Relaxed crystal structures

GaV4Se8 (F-43m), relaxed in PBE:
{"group": "F-43m", "cell": {"a": 10.237}, "sites": [["Ga", "4a", 0, 0, 0], ["V", "16e", 0.3963, 0.3963, 0.3963], ["Se", "16e", 0.1377, 0.1377, 0.1377], ["Se", "16e", 0.6311, 0.6311, 0.6311]]}

GaTa4Te4Se4 (F-43m), relaxed in PBE:
{"group": "F-43m", "cell": {"a": 10.838}, "sites": [["Ga", "4a", 0, 0, 0], ["Ta", "16e", 0.3957, 0.3957, 0.3957], ["Se", "16e", 0.1376, 0.1376, 0.1376], ["Te", "16e", 0.6401, 0.6401, 0.6401]]}

GaHf4Se4S4 (F-43m), relaxed in PBE:
{"group": "F-43m", "cell": {"a": 10.742}, "sites": [["Ga", "4a", 0, 0, 0], ["Hf", "16e", 0.3906, 0.3906, 0.3906], ["Se", "16e", 0.1323, 0.1323, 0.1323], ["S", "16e", 0.624, 0.624, 0.624]]}
